Relaxed structures from a DFT study of an extra B atom in amorphous MoN

They can include metastable forms, forms that only their symmetry keeps from distorting, and reference structures, such as a clean host or a free molecule. Many lattices were held, and may come from another functional. Learned potentials proposed many of the starting structures, and made any amorphous part.

A cell of the glass with one added B atom (1 B, 56 Mo and 56 N atoms), relaxed in r2SCAN:
113
Lattice="10.9723 0.0821 -0.1936 0.0798 10.902 0.2271 -0.1949 0.2266 11.0005" pbc="T T T"
N 2.255 1.794 0.143
Mo 1.04 3.444 0.101
N 8.874 8.446 0.081
N 4.201 0.289 0.249
N 2.047 5.33 0.267
Mo 8.969 1.001 0.41
Mo 8.269 3.757 0.477
N 1.149 7.662 0.452
Mo 5.923 9.807 0.453
Mo 5.787 2.871 0.563
N 0.448 10.204 0.766
B 3.352 1.275 0.931
N 4.454 8.486 1.039
Mo 3.086 6.903 1.154
N 7.681 10.542 1.288
N 4.126 3.713 1.433
Mo 0.968 0.957 1.502
Mo 0.592 6.078 1.645
N 6.723 6.801 1.588
Mo 5.432 5.173 2.033
N 9.615 6.955 2.01
Mo 8.029 8.581 1.97
Mo 1.349 8.939 2.021
N 10.022 1.123 2.116
N 1.06 3.072 2.11
Mo 3.638 9.955 2.21
N 3.05 1.083 2.35
N 5.883 1.754 2.283
N 8.82 3.895 2.375
Mo 2.606 4.548 2.414
Mo 8.047 5.706 2.655
Mo 5.599 8.065 2.776
N 3.998 6.301 3.002
Mo 6.546 10.759 2.987
N 10.848 9.235 3.201
Mo 6.984 3.138 3.264
Mo 9.682 2.532 3.474
N 0.909 5.533 3.617
N 8.067 9.589 3.742
Mo 1.739 2.058 3.805
Mo 10.599 7.263 3.814
N 2.547 9.027 3.824
Mo 4.461 1.474 3.879
N 6.439 5.036 3.87
Mo 9.673 10.706 3.865
N 3.261 3.434 4.005
Mo 2.368 6.967 4.104
N 8.979 6.134 4.473
N 1.334 0.413 4.844
N 5.867 8.16 4.796
N 5.786 10.856 4.81
Mo 8.102 7.909 4.895
N 5.938 2.499 4.959
N 0.112 2.785 5.009
Mo 5.016 6.231 4.969
Mo 4.204 9.589 5.035
Mo 1.626 4.309 5.193
Mo 0.956 9.242 5.238
Mo 7.978 1.798 5.434
N 10.077 8.31 5.523
Mo 7.535 5.299 5.616
N 3.126 5.728 5.614
Mo 10.723 0.967 5.785
Mo 4.246 3.44 5.822
N 8.965 10.982 5.853
N 0.151 5.355 6.217
Mo 5.407 0.949 6.299
N 5.648 4.715 6.343
Mo 2.736 0.853 6.36
Mo 9.987 3.77 6.388
N 2.714 9.457 6.439
N 2.359 2.905 6.625
Mo 2.817 7.446 6.783
Mo 6.019 8.244 6.785
Mo 0.288 7.148 7.109
Mo 9.721 9.467 7.226
N 5.231 10.002 7.242
N 7.151 1.806 7.27
N 8.556 4.827 7.281
N 7.815 8.604 7.646
Mo 1.269 4.382 7.822
Mo 5.524 5.961 7.831
N 4.424 7.671 7.928
N 10.718 11.099 7.893
N 10.821 2.994 8.056
Mo 7.913 6.564 8.136
Mo 1.526 9.875 8.102
N 1.829 6.282 8.274
Mo 3.623 2.566 8.351
N 2.489 0.877 8.489
N 0.175 8.41 8.763
Mo 6.244 1.859 8.868
Mo 9.77 4.582 8.941
Mo 4.368 10.749 8.884
Mo 10.488 1.429 9.377
N 2.36 3.753 9.423
Mo 7.812 9.441 9.469
N 5.116 3.362 9.556
N 2.849 9.405 9.592
N 4.742 6.042 9.696
N 6.313 10.901 9.7
N 8.102 5.429 9.938
Mo 0.607 6.554 9.899
Mo 4.267 8.064 9.926
N 9.096 11.038 9.961
Mo 10.375 9.347 10.179
N 6.212 8.316 10.299
N 9.911 3.225 10.511
Mo 3.758 4.579 10.527
N 7.324 2.291 10.629
Mo 1.928 11.01 10.58
Mo 6.436 6.237 10.735
Mo 9.196 6.779 10.921

A cell of the glass after its guest was taken out (56 Mo and 56 N atoms), relaxed in r2SCAN:
112
Lattice="10.9723 0.0821 -0.1936 0.0798 10.902 0.2271 -0.1949 0.2266 11.0005" pbc="T T T"
N 4.152 0.087 -0.02
N 8.904 8.434 0.08
N 2.02 5.352 0.267
Mo 5.871 9.777 0.381
Mo 8.929 0.903 0.528
N 1.169 7.677 0.469
Mo 5.781 2.87 0.588
Mo 8.299 3.71 0.555
N 0.601 10.179 0.738
N 4.431 8.446 1.098
Mo 3.083 6.864 1.179
N 7.603 10.478 1.222
Mo 1.137 0.926 1.494
N 4.108 3.695 1.454
N 6.69 6.77 1.583
Mo 0.582 6.101 1.665
N 9.611 6.985 2.028
Mo 8.068 8.579 1.982
N 1.054 3.059 2.061
Mo 5.411 5.172 2.082
Mo 1.421 8.924 2.062
Mo 3.687 10.205 2.069
N 10.189 1.048 2.151
N 5.84 1.751 2.282
Mo 2.607 4.548 2.442
N 2.878 1.062 2.468
N 8.813 3.93 2.452
Mo 8.045 5.735 2.667
Mo 5.643 8.085 2.725
N 3.942 6.276 3.035
Mo 6.518 10.748 2.953
N 10.871 9.264 3.167
Mo 6.984 3.093 3.288
Mo 9.727 2.52 3.407
N 0.914 5.569 3.641
N 8.03 9.622 3.737
Mo 4.422 1.451 3.843
Mo 1.713 2.164 3.811
Mo 10.62 7.31 3.834
N 2.642 9.035 3.764
N 6.462 5.017 3.884
Mo 9.652 10.691 3.873
N 3.277 3.446 4.043
Mo 2.367 6.989 4.178
N 8.993 6.174 4.485
N 1.295 0.49 4.827
N 5.868 8.16 4.769
N 5.787 10.886 4.793
Mo 8.106 7.941 4.882
N 5.892 2.503 4.962
N 0.096 2.836 4.994
Mo 5.042 6.227 4.971
Mo 4.228 9.609 5.008
Mo 1.638 4.354 5.236
Mo 0.977 9.301 5.2
Mo 7.964 1.83 5.475
N 10.091 8.371 5.522
Mo 7.56 5.323 5.621
N 3.174 5.745 5.663
Mo 10.697 1.01 5.799
Mo 4.249 3.469 5.86
N 8.947 11.018 5.877
Mo 2.713 0.875 6.323
Mo 5.402 0.944 6.306
N 5.681 4.715 6.344
N 0.159 5.361 6.27
Mo 9.98 3.765 6.385
N 2.734 9.512 6.407
N 2.352 2.922 6.65
Mo 2.8 7.512 6.775
Mo 6.051 8.229 6.765
Mo 0.311 7.17 7.097
Mo 9.728 9.505 7.237
N 5.267 9.981 7.216
N 7.129 1.845 7.282
N 8.569 4.844 7.296
N 7.849 8.557 7.654
Mo 5.547 5.934 7.843
Mo 1.279 4.383 7.869
N 4.451 7.625 7.917
N 10.728 11.138 7.934
N 10.806 2.997 8.043
Mo 1.516 9.915 8.071
Mo 7.911 6.547 8.189
N 1.833 6.295 8.285
Mo 3.628 2.558 8.369
N 2.541 0.854 8.466
N 0.177 8.443 8.748
Mo 6.247 1.853 8.9
Mo 4.404 10.725 8.887
Mo 9.758 4.562 8.972
Mo 10.478 1.499 9.397
N 2.353 3.7 9.52
N 2.868 9.284 9.461
Mo 7.844 9.434 9.47
N 5.111 3.348 9.592
N 6.364 10.867 9.646
N 4.764 6.016 9.701
Mo 0.61 6.599 9.893
Mo 4.277 8.023 9.926
N 8.115 5.399 9.967
N 9.137 11.051 10.031
Mo 10.413 9.347 10.196
N 6.244 8.26 10.26
N 9.835 3.25 10.555
Mo 3.766 4.582 10.558
Mo 2.118 10.928 10.588
N 1.216 1.828 10.671
N 7.31 2.236 10.721
Mo 6.456 6.176 10.754
Mo 9.218 6.762 10.929
Mo 0.817 3.765 11.037

A cell of the glass after its guest was taken out (56 Mo and 56 N atoms), relaxed in r2SCAN:
112
Lattice="10.9723 0.0821 -0.1936 0.0798 10.902 0.2271 -0.1949 0.2266 11.0005" pbc="T T T"
N 4.144 0.067 -0.021
N 8.913 8.439 0.081
N 2.014 5.359 0.254
Mo 5.855 9.759 0.377
N 1.1 7.679 0.489
Mo 8.906 0.884 0.555
Mo 5.804 2.924 0.6
Mo 8.347 3.702 0.568
N 0.659 10.166 0.727
N 4.411 8.43 1.13
Mo 3.055 6.847 1.21
N 7.578 10.472 1.195
Mo 1.156 0.925 1.485
N 4.124 3.716 1.46
N 6.673 6.759 1.57
Mo 0.568 6.075 1.667
N 9.605 6.988 2.024
Mo 8.085 8.594 1.984
N 10.215 1.028 2.134
N 1.022 3.046 2.063
Mo 5.399 5.215 2.137
Mo 1.413 8.915 2.094
Mo 3.731 10.24 2.087
N 5.848 1.787 2.286
Mo 2.598 4.514 2.426
N 2.886 1.069 2.473
N 8.819 3.949 2.472
Mo 8.038 5.747 2.661
Mo 5.671 8.1 2.719
Mo 6.533 10.781 2.946
N 3.861 6.2 3.061
N 10.856 9.256 3.155
Mo 7.007 3.093 3.308
Mo 9.753 2.519 3.366
N 0.902 5.555 3.64
N 2.679 9.023 3.736
N 8.023 9.636 3.736
Mo 4.429 1.448 3.847
Mo 1.708 2.154 3.816
Mo 10.622 7.307 3.837
N 6.483 5.005 3.891
Mo 9.644 10.697 3.856
N 3.263 3.444 4.043
Mo 2.341 6.986 4.214
N 8.987 6.179 4.478
N 1.302 0.48 4.823
N 5.862 8.167 4.766
N 5.79 10.893 4.788
Mo 8.104 7.948 4.869
N 5.88 2.513 4.966
N 0.094 2.828 4.992
Mo 5.03 6.229 4.961
Mo 4.236 9.608 5.009
Mo 1.624 4.348 5.242
Mo 0.978 9.297 5.187
Mo 7.963 1.832 5.488
N 10.083 8.376 5.512
Mo 7.558 5.344 5.637
N 3.172 5.732 5.686
Mo 10.697 1.004 5.785
Mo 4.24 3.493 5.86
N 8.945 11.023 5.866
Mo 2.72 0.883 6.316
Mo 5.401 0.948 6.311
N 5.683 4.728 6.337
N 0.154 5.37 6.273
Mo 9.983 3.768 6.371
N 2.732 9.515 6.399
N 2.351 2.926 6.647
Mo 2.804 7.519 6.783
Mo 6.06 8.226 6.76
Mo 0.307 7.186 7.09
Mo 9.726 9.499 7.23
N 5.271 9.983 7.199
N 7.131 1.854 7.287
N 8.573 4.851 7.294
N 7.848 8.56 7.667
Mo 5.55 5.944 7.836
Mo 1.269 4.381 7.871
N 4.454 7.631 7.927
N 10.729 11.132 7.921
N 10.8 2.972 8.016
Mo 1.526 9.908 8.063
Mo 7.919 6.553 8.198
N 1.824 6.297 8.278
Mo 3.641 2.555 8.363
N 2.555 0.854 8.454
N 0.171 8.451 8.743
Mo 6.241 1.85 8.907
Mo 4.406 10.708 8.882
Mo 9.76 4.545 8.958
Mo 10.503 1.485 9.379
N 2.364 3.715 9.511
N 2.865 9.27 9.462
Mo 7.844 9.441 9.477
N 5.063 3.3 9.645
N 6.356 10.865 9.64
N 4.781 6 9.697
Mo 0.616 6.608 9.889
Mo 4.276 8.005 9.943
N 8.139 5.396 9.964
N 9.14 11.071 10.047
Mo 10.421 9.35 10.199
N 6.244 8.246 10.259
N 9.827 3.22 10.529
Mo 3.744 4.626 10.578
Mo 2.132 10.942 10.562
N 1.225 1.84 10.668
N 7.31 2.247 10.739
Mo 6.478 6.156 10.752
Mo 9.227 6.764 10.924
Mo 0.801 3.776 11.005

A cell of the glass with one added B atom (1 B, 56 Mo and 56 N atoms), relaxed in r2SCAN:
113
Lattice="10.7448 -0.1602 0.0032 -0.1584 11.0033 0.1257 0.0035 0.1262 10.7966" pbc="T T T"
Mo 8.89 3.69 0.056
N 1.965 3.947 0.078
Mo 5.967 5.696 0.431
Mo 0.059 8.655 0.507
N 1.988 0.053 0.579
N 10.261 2.497 0.827
N 2.03 8.22 0.755
N 7.731 2.056 0.857
N 5.731 3.747 0.861
N 7.94 5.395 0.883
Mo 8.543 9.973 0.917
N 4.714 0.238 1.217
Mo 0.207 0.826 1.238
Mo 3.708 3.758 1.175
N 4.144 5.957 1.199
Mo 5.923 9.496 1.47
Mo 5.799 1.866 1.6
Mo 0.86 3.75 1.832
N 6.187 7.513 1.793
Mo 3.171 9.701 1.78
N 9.221 8.33 1.854
N 0.976 5.736 1.956
Mo 2.66 6.756 2.209
Mo 2.763 1.279 2.262
N 9.156 0.088 2.353
Mo 8.932 2.345 2.498
Mo 10.306 6.806 2.666
Mo 8.012 4.968 2.783
N 1.02 0.234 3.015
N 4.178 2.576 3.022
Mo 5.399 6.217 3.181
Mo 7.696 7.788 3.221
N 6.977 1.721 3.263
N 2.962 8.423 3.259
Mo 10.25 9.543 3.382
Mo 7.201 10.71 3.581
N 3.413 10.847 3.689
Mo 3.041 4.01 3.817
Mo 0.453 2.018 3.922
N 1.1 3.902 3.895
N 6.426 4.622 3.927
N 3.387 5.991 4.037
Mo 5.194 0.997 4.159
Mo 4.652 9.314 4.237
Mo 9.963 4.471 4.37
N 0.228 6.377 4.503
N 8.482 9.176 4.543
N 9.367 2.411 4.6
N 6.142 7.563 4.555
Mo 7.439 3.051 4.809
Mo 1.837 7.576 4.787
Mo 1.898 0.16 4.897
N 0.816 9.349 5.046
Mo 7.316 5.906 5.344
N 6.17 10.486 5.325
Mo 9.977 7.751 5.415
N 5.685 2.367 5.593
N 3.519 0.867 5.876
N 0.963 1.799 5.918
N 3.139 3.6 5.851
N 3.722 8.333 5.858
Mo 3.597 5.534 5.987
Mo 9.666 1.228 6.389
B 9.298 5.501 6.44
N 5.486 5.697 6.362
N 10.329 4.42 6.54
Mo 7.72 9.71 6.585
N 8.038 2.571 6.739
Mo 5.609 7.775 6.686
Mo 4.171 10.167 6.691
Mo 6.747 0.973 6.797
N 0.917 7.492 6.795
Mo 1.401 3.627 6.928
Mo 4.41 2.362 7.048
N 8.083 5.289 7.214
N 9.394 8.679 7.206
Mo 0.606 9.564 7.247
Mo 2.288 0.799 7.597
Mo 2.86 7.389 7.643
N 8.452 0.252 7.733
N 5.928 9.84 7.68
N 0.208 0.465 7.818
Mo 0.565 5.874 7.923
Mo 8.174 7.202 7.851
N 2.632 9.638 7.879
Mo 9.093 3.52 8.124
N 4.459 3.975 8.205
Mo 5.293 5.805 8.43
N 5.945 1.55 8.622
N 1.783 2.668 8.588
N 4.69 7.763 8.665
Mo 9.381 9.96 9.038
Mo 2.767 4.657 9.065
Mo 10.687 1.674 9.171
N 3.427 0.591 9.279
Mo 6.52 8.686 9.255
N 7.494 3.543 9.36
N 1.974 6.567 9.386
N 0.467 9.264 9.386
N 9.98 5.084 9.473
N 6.879 6.557 9.474
Mo 5.526 3.249 9.732
N 8.486 8.341 9.708
Mo 7.794 1.534 9.756
Mo 2.344 9.842 9.95
Mo 5.187 0.272 10.087
N 9.554 0.483 10.341
Mo 3.596 7.348 10.293
Mo 2.437 2.027 10.488
Mo 9.019 6.602 10.485
N 6.854 10.361 10.492
Mo 0.609 6.063 10.829
N 4.283 9.267 10.901

A cell of the glass after its guest was taken out (56 Mo and 56 N atoms), relaxed in r2SCAN:
112
Lattice="10.7448 -0.1602 0.0032 -0.1584 11.0033 0.1257 0.0035 0.1262 10.7966" pbc="T T T"
N 1.959 3.949 0.108
N 4.274 9.147 0.118
Mo 5.965 5.678 0.421
Mo 0.047 8.66 0.512
N 1.994 0.065 0.584
N 7.722 2.06 0.807
N 10.235 2.514 0.818
N 2.014 8.233 0.757
N 5.718 3.748 0.898
N 7.938 5.37 0.9
Mo 8.537 9.975 0.912
N 4.701 0.226 1.237
Mo 0.207 0.841 1.211
Mo 3.708 3.773 1.219
N 4.142 5.964 1.218
Mo 5.918 9.511 1.476
Mo 5.799 1.86 1.586
Mo 0.832 3.759 1.836
N 6.197 7.518 1.81
Mo 3.162 9.701 1.801
N 9.212 8.356 1.887
N 0.956 5.745 1.965
Mo 2.639 6.77 2.205
N 9.144 0.106 2.34
Mo 2.763 1.278 2.274
Mo 8.933 2.36 2.458
Mo 10.27 6.804 2.669
Mo 8.02 4.972 2.819
N 1.028 0.232 2.999
N 4.185 2.563 3.027
Mo 5.37 6.213 3.156
N 6.973 1.742 3.252
Mo 7.672 7.78 3.259
N 2.954 8.414 3.273
Mo 10.237 9.577 3.376
Mo 7.198 10.724 3.573
N 3.419 10.842 3.7
Mo 3.04 4.006 3.835
Mo 0.462 2.003 3.921
N 1.101 3.903 3.908
N 6.407 4.638 3.927
N 3.361 5.982 4.03
Mo 5.203 0.995 4.157
Mo 4.654 9.292 4.256
Mo 10.001 4.445 4.396
N 0.144 6.395 4.542
N 9.364 2.384 4.564
N 6.098 7.544 4.569
N 8.461 9.197 4.553
Mo 7.445 3.05 4.81
Mo 1.826 7.55 4.796
Mo 1.911 0.162 4.894
N 0.85 9.342 5.078
N 6.17 10.476 5.325
Mo 7.246 5.871 5.425
Mo 10.003 7.864 5.373
N 5.702 2.35 5.599
N 3.26 3.569 5.843
N 3.531 0.86 5.89
N 0.982 1.777 5.921
N 3.69 8.314 5.861
Mo 3.537 5.553 5.991
Mo 9.685 1.195 6.356
N 5.428 5.682 6.387
N 10.498 4.322 6.482
Mo 7.713 9.687 6.592
N 8.071 2.545 6.711
Mo 5.572 7.761 6.727
Mo 4.163 10.15 6.703
Mo 6.757 0.958 6.795
N 0.869 7.441 6.802
Mo 1.512 3.584 6.888
N 8.263 5.479 6.999
Mo 4.453 2.329 7.073
N 9.369 8.606 7.221
Mo 0.586 9.543 7.263
Mo 2.289 0.787 7.606
N 8.468 0.232 7.718
Mo 2.812 7.399 7.676
N 5.919 9.846 7.683
N 0.208 0.444 7.816
Mo 0.582 5.756 7.864
Mo 8.11 7.186 7.881
N 2.613 9.634 7.892
Mo 9.192 3.584 7.971
N 4.45 3.917 8.28
Mo 5.232 5.79 8.452
N 5.977 1.553 8.636
N 1.802 2.661 8.6
N 4.661 7.771 8.679
Mo 10.694 1.695 9.126
Mo 2.75 4.664 9.089
Mo 9.366 9.946 9.056
N 7.577 3.582 9.21
N 3.434 0.595 9.287
Mo 6.482 8.713 9.283
N 9.977 5.149 9.411
N 1.957 6.574 9.395
N 0.456 9.25 9.387
N 6.848 6.564 9.465
Mo 7.838 1.573 9.691
Mo 5.657 3.31 9.739
N 8.439 8.376 9.796
Mo 2.34 9.844 9.966
Mo 5.187 0.291 10.111
N 9.571 0.488 10.319
Mo 3.579 7.349 10.308
Mo 2.438 2.036 10.508
Mo 8.996 6.606 10.502
N 6.845 10.391 10.502
Mo 8.892 3.84 10.786
Mo 0.595 6.074 10.836

A cell of the glass after its guest was taken out (56 Mo and 56 N atoms), relaxed in r2SCAN:
112
Lattice="10.7448 -0.1602 0.0032 -0.1584 11.0033 0.1257 0.0035 0.1262 10.7966" pbc="T T T"
N 1.975 3.963 0.118
Mo 5.987 5.661 0.417
Mo 0.031 8.625 0.452
N 1.98 0.091 0.581
N 2 8.27 0.736
N 7.689 2.049 0.792
N 10.193 2.529 0.848
N 7.965 5.412 0.913
Mo 8.555 9.95 0.864
N 5.707 3.764 1.029
N 4.687 0.208 1.233
Mo 0.194 0.866 1.219
N 4.139 5.91 1.231
Mo 3.7 3.732 1.271
Mo 5.914 9.541 1.473
Mo 5.777 1.833 1.598
Mo 0.809 3.768 1.844
N 6.151 7.551 1.835
Mo 3.163 9.718 1.786
N 0.99 5.757 1.949
N 9.219 8.355 1.904
Mo 2.647 6.826 2.139
N 9.114 0.09 2.321
Mo 2.712 1.291 2.284
Mo 8.892 2.35 2.463
Mo 10.271 6.785 2.646
Mo 7.99 4.987 2.831
N 0.983 0.227 3.005
N 4.145 2.548 3.066
Mo 5.339 6.217 3.15
Mo 7.654 7.776 3.246
N 6.952 1.731 3.272
N 2.952 8.428 3.266
Mo 10.2 9.562 3.394
Mo 7.179 10.712 3.551
N 3.399 10.857 3.69
Mo 0.442 1.989 3.932
N 1.079 3.901 3.913
Mo 3.016 4.004 3.929
N 6.37 4.635 3.925
N 3.286 5.969 3.982
Mo 5.182 0.991 4.177
Mo 4.607 9.264 4.302
Mo 9.978 4.438 4.405
N 0.12 6.387 4.517
N 9.34 2.366 4.554
N 6.053 7.573 4.556
N 8.421 9.186 4.557
Mo 1.772 7.558 4.736
Mo 7.433 3.06 4.81
Mo 1.918 0.147 4.881
N 0.811 9.352 5.106
N 6.168 10.493 5.33
Mo 7.19 5.896 5.404
Mo 9.986 7.845 5.383
N 5.707 2.352 5.624
N 3.512 0.898 5.872
N 0.975 1.78 5.93
N 3.378 3.623 5.899
N 3.629 8.142 5.875
Mo 3.473 5.681 5.979
Mo 9.658 1.201 6.34
N 5.381 5.699 6.395
N 10.549 4.314 6.471
Mo 7.716 9.662 6.591
Mo 4.237 10.207 6.63
N 8.077 2.559 6.706
N 0.875 7.377 6.749
Mo 5.593 7.789 6.737
Mo 6.749 0.957 6.808
Mo 1.603 3.603 6.859
N 8.286 5.536 6.92
Mo 4.467 2.312 7.111
N 9.382 8.625 7.233
Mo 0.671 9.402 7.343
Mo 2.246 0.785 7.588
N 8.454 0.245 7.709
N 0.19 0.354 7.749
N 5.94 9.826 7.69
Mo 2.757 7.656 7.794
Mo 0.645 5.73 7.856
Mo 8.108 7.195 7.874
N 2.764 9.714 7.916
Mo 9.254 3.561 7.953
N 4.557 3.875 8.361
Mo 5.303 5.749 8.438
N 1.766 2.657 8.589
N 5.998 1.56 8.657
N 4.693 7.705 8.688
Mo 9.362 9.963 9.02
Mo 10.671 1.663 9.055
N 7.638 3.569 9.149
Mo 2.806 4.631 9.086
N 3.43 0.689 9.264
Mo 6.481 8.698 9.299
N 9.999 5.117 9.385
N 2.022 6.527 9.383
N 0.486 9.161 9.378
N 6.879 6.554 9.474
Mo 7.855 1.55 9.673
Mo 5.791 3.329 9.848
N 8.455 8.398 9.843
Mo 2.381 9.887 9.964
Mo 5.176 0.313 10.103
N 9.605 0.491 10.316
Mo 3.601 7.33 10.37
Mo 2.413 2.061 10.499
Mo 9.017 6.588 10.457
N 6.834 10.407 10.503
Mo 8.857 3.842 10.779
Mo 0.629 6.044 10.806
N 4.265 9.288 10.85

A cell of the glass with one added B atom (1 B, 56 Mo and 56 N atoms), relaxed in r2SCAN:
113
Lattice="10.7086 -0.1 0.0716 -0.1026 10.9408 0.0457 0.0728 0.0452 10.838" pbc="T T T"
N 6.431 4.045 0.089
Mo 5.487 8.106 0.138
Mo 0.029 10.526 0.093
N 1.698 2.456 0.45
Mo 2.903 4.091 0.521
Mo 10.398 4.855 0.564
N 1.986 10.716 0.735
Mo 1.902 6.856 0.775
Mo 10.465 2.09 1.043
Mo 7.809 2.791 0.968
N 3.605 8.158 1.045
Mo 7.981 -0.047 1.133
N 6.327 1.326 1.144
N 8.5 4.752 1.536
N 6.254 6.556 1.507
N 6.16 9.559 1.61
Mo 7.669 8.128 1.68
N 4.006 2.707 1.783
N 3.189 5.703 1.896
Mo 2.471 1.296 2.024
N 0.4 3.941 2.012
N 0.39 6.425 1.992
Mo 10.327 8.164 2.06
N 8.845 1.511 2.266
Mo 2.676 9.353 2.43
N 4.018 0.074 2.739
Mo 4.613 6.897 2.71
N 8.719 9.69 2.683
N 6.733 3.357 2.815
N 0.68 9.687 2.769
Mo 6.986 5.254 2.934
N 8.697 6.968 2.998
Mo 10.314 0.232 3.109
Mo 5.416 1.805 3.125
Mo 3.769 4.168 3.235
Mo 9.748 5.142 3.174
Mo 2.082 6.651 3.578
N 1.431 1.043 3.738
Mo 0.93 3.049 3.68
Mo 5.276 9.706 3.677
N 6.713 0.353 3.84
Mo 7.909 2.109 4.015
N 9.563 3.336 4.095
N 2.088 4.616 4.326
N 6.504 8.254 4.425
N 4.955 3.241 4.646
N 3.971 6.605 4.598
Mo 7.977 9.854 4.645
Mo 3.187 0.337 4.671
Mo 0.968 9.076 4.653
N 9.273 0.649 4.908
N 7.068 5.302 4.939
N 9.717 5.833 5.071
Mo 8.169 7.29 5.077
Mo 3.465 8.422 5.109
N 9.664 8.68 5.16
Mo 5.133 5.166 5.4
Mo 3.117 3.19 5.544
Mo 8.526 4.078 5.603
Mo 5.896 0.679 5.655
Mo 0.406 0.881 5.664
Mo 0.743 5.404 5.654
N 1.425 7.319 5.653
N 1.145 2.659 5.78
N 7.315 2.348 6.05
N 1.608 10.366 6.081
Mo 5.944 8.892 6.337
N 4.038 1.204 6.418
Mo 8.513 0.401 6.887
N 3.904 4.461 6.977
N 5.463 6.706 7.045
N 8.347 6.848 7.008
N 4.028 9.107 6.983
Mo 9.035 8.938 7.112
Mo 2.019 8.629 7.349
B 6.739 2.164 7.361
Mo 0.349 3.438 7.446
N 10.187 1.357 7.612
N 9.02 3.81 7.594
N 6.588 0.721 7.674
N 0.467 5.547 7.681
N 0.029 8.725 8.046
Mo 4.48 10.856 8.067
Mo 4.02 2.639 8.174
N 6.14 3.168 8.161
Mo 0.456 10.732 8.17
Mo 2.311 4.807 8.332
Mo 5.497 5.122 8.29
Mo 9.173 5.686 8.288
N 2.627 6.796 8.284
Mo 7.035 7.522 8.329
N 1.934 2.591 8.412
Mo 4.317 7.752 8.51
N 2.361 10.418 8.675
Mo 7.131 10.26 9.14
Mo 0.787 7.066 9.205
Mo 7.786 3.638 9.316
Mo 9.403 1.203 9.509
N 4.078 4.224 9.593
N 4.485 1.202 9.681
N 5.688 6.591 9.672
N 4.39 9.408 9.713
Mo 2.436 1.303 9.847
N 9.472 6.293 10.185
N 9.513 3.117 10.336
N 1.511 5.213 10.265
N 8.773 10.358 10.31
Mo 2.464 9.148 10.357
Mo 8.991 8.312 10.459
Mo 7.418 5.897 10.638
Mo 5.047 2.843 10.84
Mo 5.506 10.755 10.807
N 0.371 8.444 10.87

A cell of the glass after its guest was taken out (56 Mo and 56 N atoms), relaxed in r2SCAN:
112
Lattice="10.7086 -0.1 0.0716 -0.1026 10.9408 0.0457 0.0728 0.0452 10.838" pbc="T T T"
Mo 5.516 8.071 0.107
Mo 0.023 10.538 0.06
N 1.726 2.475 0.458
Mo 2.952 4.084 0.531
Mo 10.396 4.835 0.556
N 1.992 10.7 0.731
Mo 1.92 6.855 0.814
Mo 7.811 2.768 0.931
Mo 10.467 2.067 1.038
N 6.326 1.299 1.135
N 3.628 8.123 1.065
Mo 7.909 10.86 1.106
N 6.228 6.529 1.524
N 8.469 4.76 1.553
N 6.149 9.544 1.612
Mo 7.65 8.117 1.68
N 3.987 2.741 1.805
N 3.197 5.663 1.93
Mo 2.463 1.301 2.022
N 0.385 3.936 2.007
N 0.394 6.42 2.024
Mo 10.329 8.16 2.045
N 8.835 1.478 2.236
Mo 2.687 9.343 2.446
N 6.633 3.337 2.741
Mo 4.619 6.867 2.747
N 8.718 9.686 2.65
N 4.005 0.049 2.755
N 0.679 9.669 2.772
Mo 6.912 5.214 2.964
N 8.723 6.991 2.985
Mo 10.293 0.207 3.095
Mo 5.379 1.758 3.077
Mo 9.716 5.133 3.162
Mo 3.862 4.171 3.326
Mo 2.109 6.646 3.6
N 1.402 1.038 3.72
Mo 0.925 3.065 3.674
Mo 5.313 9.724 3.715
Mo 7.858 2.128 3.934
N 6.658 0.404 4.037
N 9.559 3.336 4.103
N 2.082 4.624 4.307
N 6.574 8.289 4.453
N 3.978 6.567 4.63
Mo 8.039 9.854 4.635
Mo 3.12 0.337 4.688
Mo 1.028 9.074 4.658
N 5.002 3.105 4.85
N 9.228 0.68 4.854
N 7.117 5.333 4.97
N 9.758 5.832 5.063
Mo 8.21 7.295 5.085
Mo 3.564 8.418 5.13
N 9.715 8.681 5.131
Mo 5.183 5.165 5.425
Mo 0.335 0.889 5.648
Mo 3.074 3.224 5.556
Mo 8.543 4.05 5.637
Mo 5.844 1.255 5.718
Mo 0.763 5.438 5.663
N 1.463 7.332 5.692
N 1.121 2.644 5.781
N 7.434 2.399 5.967
N 1.546 10.399 6.115
N 3.885 1.238 6.429
Mo 6.043 9.009 6.369
Mo 8.335 0.507 6.829
N 3.908 4.483 6.986
N 5.505 6.776 7.025
N 8.415 6.862 7.025
N 4.042 9.173 6.959
Mo 9.065 8.939 7.067
Mo 2.039 8.614 7.328
Mo 0.37 3.442 7.449
N 6.296 10.904 7.377
N 10.106 1.353 7.556
N 9.069 3.829 7.624
N 0.484 5.546 7.689
N 0.047 8.675 8.023
Mo 4.369 0.037 8.072
Mo 0.4 10.713 8.084
Mo 4.074 2.619 8.152
N 6.049 3.05 8.217
Mo 5.505 5.098 8.276
Mo 9.165 5.682 8.341
N 2.658 6.816 8.334
Mo 2.332 4.794 8.369
Mo 7.07 7.471 8.367
N 1.926 2.641 8.48
Mo 4.36 7.771 8.47
N 2.291 10.435 8.706
Mo 7.658 3.458 9.105
Mo 7.139 10.166 9.121
Mo 0.798 7.061 9.227
Mo 9.448 1.339 9.474
N 4.08 4.206 9.618
N 5.671 6.543 9.654
N 4.404 9.407 9.711
N 4.485 1.235 9.756
Mo 2.431 1.285 9.836
N 9.448 6.314 10.234
N 8.803 10.437 10.193
N 1.51 5.223 10.303
N 9.492 3.189 10.381
Mo 9.03 8.361 10.429
Mo 2.486 9.129 10.396
Mo 7.421 5.982 10.709
N 6.627 4.117 10.809
Mo 5.543 10.754 10.797
Mo 5.12 2.861 10.864
N 0.398 8.449 10.863
